Relaxed crystal structures

Ni2Cu3 (R-3m), relaxed in r2SCAN:
{"group": "R-3m", "cell": {"a": 2.495, "c": 30.722}, "sites": [["Cu", "3a", 0, 0, 0], ["Cu", "6c", 0, 0, 0.4012], ["Ni", "6c", 0, 0, 0.1986]]}

CoNiCu3 (R3m), relaxed in r2SCAN:
{"group": "R3m", "cell": {"a": 2.495, "c": 30.993}, "sites": [["Cu", "3a", 0, 0, 0], ["Cu", "3a", 0, 0, 0.4007], ["Cu", "3a", 0, 0, 0.5995], ["Ni", "3a", 0, 0, 0.1994], ["Co", "3a", 0, 0, 0.8019]]}

CoNiCu3 (R-3m), relaxed in r2SCAN:
{"group": "R-3m", "cell": {"a": 2.5, "c": 61.417}, "sites": [["Ni", "6c", 0, 0, 0.0486], ["Cu", "6c", 0, 0, 0.1497], ["Cu", "6c", 0, 0, 0.2513], ["Co", "6c", 0, 0, 0.3494], ["Cu", "6c", 0, 0, 0.4492]]}

Co2NiCu5 (R-3m), relaxed in r2SCAN:
{"group": "R-3m", "cell": {"a": 2.493, "c": 49.786}, "sites": [["Ni", "3a", 0, 0, 0], ["Cu", "6c", 0, 0, 0.1247], ["Cu", "6c", 0, 0, 0.2506], ["Co", "6c", 0, 0, 0.3738], ["Cu", "3b", 0, 0, 0.5]]}

Co3NiCu6 (R3m), relaxed in r2SCAN:
{"group": "R3m", "cell": {"a": 2.497, "c": 61.872}, "sites": [["Ni", "3a", 0, 0, 0], ["Cu", "3a", 0, 0, 0.0984], ["Cu", "3a", 0, 0, 0.1994], ["Co", "3a", 0, 0, 0.3008], ["Co", "3a", 0, 0, 0.3978], ["Cu", "3a", 0, 0, 0.4991], ["Cu", "3a", 0, 0, 0.6002], ["Co", "3a", 0, 0, 0.6995], ["Cu", "3a", 0, 0, 0.7988], ["Cu", "3a", 0, 0, 0.8998]]}

Co3Ni2Cu8 (R-3m), relaxed in r2SCAN:
{"group": "R-3m", "cell": {"a": 2.495, "c": 80.536}, "sites": [["Co", "3a", 0, 0, 0], ["Cu", "6c", 0, 0, 0.0761], ["Cu", "6c", 0, 0, 0.1537], ["Cu", "6c", 0, 0, 0.2313], ["Ni", "6c", 0, 0, 0.3084], ["Co", "6c", 0, 0, 0.3834], ["Cu", "6c", 0, 0, 0.4612]]}

Co2NiCu6 (P-3m1), relaxed in r2SCAN:
{"group": "P-3m1", "cell": {"a": 2.496, "c": 18.671}, "sites": [["Ni", "1a", 0, 0, 0], ["Co", "2d", "1/3", "2/3", 0.1079], ["Cu", "2d", "1/3", "2/3", 0.7797], ["Cu", "2c", 0, 0, 0.3322], ["Cu", "2d", "1/3", "2/3", 0.4441]]}

Ti3NiCu2 (P-3m1), relaxed in PBEsol:
{"group": "P-3m1", "cell": {"a": 4.256, "c": 5.228}, "sites": [["Ni", "1a", 0, 0, 0], ["Cu", "2d", "1/3", "2/3", 0.3519], ["Ti", "1b", 0, 0, 0.5], ["Ti", "2d", "1/3", "2/3", 0.8445]]}

Co4Ni2Cu11 (R-3m), relaxed in r2SCAN:
{"group": "R-3m", "cell": {"a": 2.495, "c": 105.769}, "sites": [["Cu", "3a", 0, 0, 0], ["Co", "6c", 0, 0, 0.0594], ["Cu", "6c", 0, 0, 0.1173], ["Cu", "6c", 0, 0, 0.1765], ["Co", "6c", 0, 0, 0.2359], ["Cu", "6c", 0, 0, 0.2938], ["Cu", "6c", 0, 0, 0.3531], ["Ni", "6c", 0, 0, 0.4117], ["Cu", "6c", 0, 0, 0.4704]]}

Co3NiCu6 (R-3m), relaxed in r2SCAN:
{"group": "R-3m", "cell": {"a": 2.503, "c": 123.056}, "sites": [["Co", "6c", 0, 0, 0.0246], ["Cu", "6c", 0, 0, 0.0738], ["Cu", "6c", 0, 0, 0.1245], ["Cu", "6c", 0, 0, 0.1751], ["Cu", "6c", 0, 0, 0.2257], ["Ni", "6c", 0, 0, 0.2762], ["Co", "6c", 0, 0, 0.3251], ["Co", "6c", 0, 0, 0.3743], ["Cu", "6c", 0, 0, 0.4241], ["Cu", "6c", 0, 0, 0.4747]]}
